Relaxed structures: RuZnSn4

One point defect at a time was put into RuZnSn4: Ru-on-Zn antisite; Zn-on-Ru antisite; Zn-on-Sn antisite. The perfect cell has 24 atoms. Its lattice was held, and the atoms relaxed.

RuZnSn4 (I4/mcm), relaxed in r2SCAN+D3(BJ):
{"group": "I4/mcm", "cell": {"a": 6.737, "c": 10.881}, "sites": [["Ru", "4a", 0, 0, 0.25], ["Sn", "16l", 0.1551, 0.3449, 0.1369], ["Zn", "4c", 0, 0, 0]]}

A neutral Ru-on-Zn antisite in RuZnSn4 (I4/mcm), 24-atom cell, relaxed in r2SCAN:
{"group": "P4/m", "cell": {"a": 6.779, "c": 10.932}, "sites": [["Ru", "1a", 0, 0, 0], ["Ru", "2g", 0, 0, 0.2701], ["Ru", "2h", 0.5, 0.5, 0.2423], ["Sn", "8l", 0.1435, 0.3264, 0.1387], ["Sn", "8l", 0.1577, 0.6513, 0.3638], ["Zn", "1b", 0, 0, 0.5], ["Zn", "1c", 0.5, 0.5, 0], ["Zn", "1d", 0.5, 0.5, 0.5]]}

A neutral Ru-on-Zn antisite in RuZnSn4 (I4/mcm), 24-atom cell, relaxed in PBEsol:
{"group": "P4/m", "cell": {"a": 6.731, "c": 10.886}, "sites": [["Ru", "1a", 0, 0, 0], ["Ru", "2g", 0, 0, 0.2694], ["Ru", "2h", 0.5, 0.5, 0.2426], ["Sn", "8l", 0.1445, 0.3269, 0.1382], ["Sn", "8l", 0.1583, 0.6518, 0.3639], ["Zn", "1b", 0, 0, 0.5], ["Zn", "1c", 0.5, 0.5, 0], ["Zn", "1d", 0.5, 0.5, 0.5]]}

A neutral Ru-on-Zn antisite in RuZnSn4 (I4/mcm), 24-atom cell, relaxed in r2SCAN+D3(BJ):
{"group": "P4/m", "cell": {"a": 6.737, "c": 10.881}, "sites": [["Ru", "1a", 0, 0, 0], ["Ru", "2g", 0, 0, 0.2699], ["Ru", "2h", 0.5, 0.5, 0.2423], ["Sn", "8l", 0.1438, 0.3272, 0.1384], ["Sn", "8l", 0.1578, 0.6513, 0.3641], ["Zn", "1b", 0, 0, 0.5], ["Zn", "1c", 0.5, 0.5, 0], ["Zn", "1d", 0.5, 0.5, 0.5]]}

A neutral Zn-on-Ru antisite in RuZnSn4 (I4/mcm), 24-atom cell, relaxed in r2SCAN:
{"group": "P422", "cell": {"a": 6.779, "c": 10.932}, "sites": [["Ru", "1a", 0, 0, 0], ["Ru", "1c", 0.5, 0.5, 0], ["Ru", "1d", 0.5, 0.5, 0.5], ["Sn", "8p", 0.1565, 0.3467, 0.8891], ["Sn", "8p", 0.1616, 0.349, 0.6177], ["Zn", "1b", 0, 0, 0.5], ["Zn", "2g", 0, 0, 0.2459], ["Zn", "2h", 0.5, 0.5, 0.2447]]}

A neutral Zn-on-Ru antisite in RuZnSn4 (I4/mcm), 24-atom cell, relaxed in PBEsol:
{"group": "P422", "cell": {"a": 6.731, "c": 10.886}, "sites": [["Ru", "1a", 0, 0, 0], ["Ru", "1c", 0.5, 0.5, 0], ["Ru", "1d", 0.5, 0.5, 0.5], ["Sn", "8p", 0.1569, 0.3461, 0.8888], ["Sn", "8p", 0.1618, 0.348, 0.6175], ["Zn", "1b", 0, 0, 0.5], ["Zn", "2g", 0, 0, 0.2458], ["Zn", "2h", 0.5, 0.5, 0.2449]]}

A neutral Zn-on-Ru antisite in RuZnSn4 (I4/mcm), 24-atom cell, relaxed in r2SCAN+D3(BJ):
{"group": "P422", "cell": {"a": 6.737, "c": 10.881}, "sites": [["Ru", "1a", 0, 0, 0], ["Ru", "1c", 0.5, 0.5, 0], ["Ru", "1d", 0.5, 0.5, 0.5], ["Sn", "8p", 0.1564, 0.3466, 0.8888], ["Sn", "8p", 0.1611, 0.3487, 0.6179], ["Zn", "1b", 0, 0, 0.5], ["Zn", "2g", 0, 0, 0.2467], ["Zn", "2h", 0.5, 0.5, 0.245]]}

A neutral Zn-on-Sn antisite in RuZnSn4 (I4/mcm), 24-atom cell, relaxed in r2SCAN:
24
Lattice="0 6.7786 0 6.7786 0 0 0 0 -10.932" pbc="T T T"
Zn 3.205 3.458 -10.85
Zn 0.068 6.595 -10.85
Sn 2.331 1.067 -9.432
Sn 5.797 2.408 -9.424
Zn 1.084 4.473 -9.366
Sn 4.457 5.721 -9.432
Ru 6.769 0.037 -8.18
Ru 3.426 3.379 -8.18
Sn 2.297 5.686 -7.077
Sn 4.437 1.048 -7.01
Sn 1.073 2.385 -7.032
Sn 5.774 4.463 -7.032
Zn 0.024 0.04 -5.483
Zn 3.43 3.414 -5.483
Sn 4.431 1.041 -3.977
Sn 1.053 2.347 -3.959
Sn 5.736 4.442 -3.959
Sn 2.309 5.699 -3.97
Ru 6.767 0 -2.744
Ru 3.39 3.378 -2.744
Sn 2.321 1.05 -1.517
Sn 5.687 2.298 -1.478
Sn 4.439 5.71 -1.517
Sn 1.036 4.425 -1.42

A neutral Zn-on-Sn antisite in RuZnSn4 (I4/mcm), 24-atom cell, relaxed in PBEsol:
24
Lattice="0 6.7313 0 6.7313 0 0 0 0 -10.8865" pbc="T T T"
Zn 3.196 3.432 -10.81
Zn 0.066 6.562 -10.81
Sn 2.316 1.065 -9.397
Sn 5.766 2.4 -9.395
Sn 4.431 5.682 -9.397
Zn 1.088 4.454 -9.33
Ru 6.726 0.036 -8.149
Ru 3.402 3.36 -8.149
Sn 4.414 1.048 -6.979
Sn 1.069 2.364 -6.993
Sn 5.73 4.435 -6.993
Sn 2.282 5.648 -7.038
Zn 0.022 0.036 -5.459
Zn 3.401 3.387 -5.459
Sn 4.398 1.032 -3.968
Sn 2.286 5.651 -3.956
Sn 1.045 2.324 -3.946
Sn 5.689 4.411 -3.946
Ru 3.361 3.351 -2.732
Ru 6.717 6.727 -2.732
Sn 2.298 1.043 -1.505
Sn 5.637 2.271 -1.47
Sn 4.408 5.664 -1.505
Sn 1.027 4.393 -1.406

A neutral Zn-on-Sn antisite in RuZnSn4 (I4/mcm), 24-atom cell, relaxed in r2SCAN+D3(BJ):
24
Lattice="0 6.7367 0 6.7367 0 0 0 0 -10.8805" pbc="T T T"
Zn 3.191 3.434 -10.802
Zn 0.066 6.559 -10.802
Sn 2.317 1.061 -9.392
Sn 5.763 2.395 -9.385
Sn 4.429 5.685 -9.392
Zn 1.078 4.447 -9.328
Ru 6.727 0.037 -8.142
Ru 3.405 3.359 -8.142
Sn 4.409 1.041 -6.972
Sn 1.067 2.37 -6.994
Sn 5.738 4.435 -6.994
Sn 2.283 5.652 -7.037
Zn 0.024 0.04 -5.456
Zn 3.408 3.392 -5.456
Sn 4.402 1.034 -3.963
Sn 2.295 5.663 -3.957
Sn 1.046 2.332 -3.945
Sn 5.7 4.414 -3.945
Ru 6.725 0 -2.73
Ru 3.368 3.357 -2.73
Sn 2.306 1.043 -1.505
Sn 5.652 2.283 -1.467
Sn 4.411 5.675 -1.505
Sn 1.029 4.398 -1.407
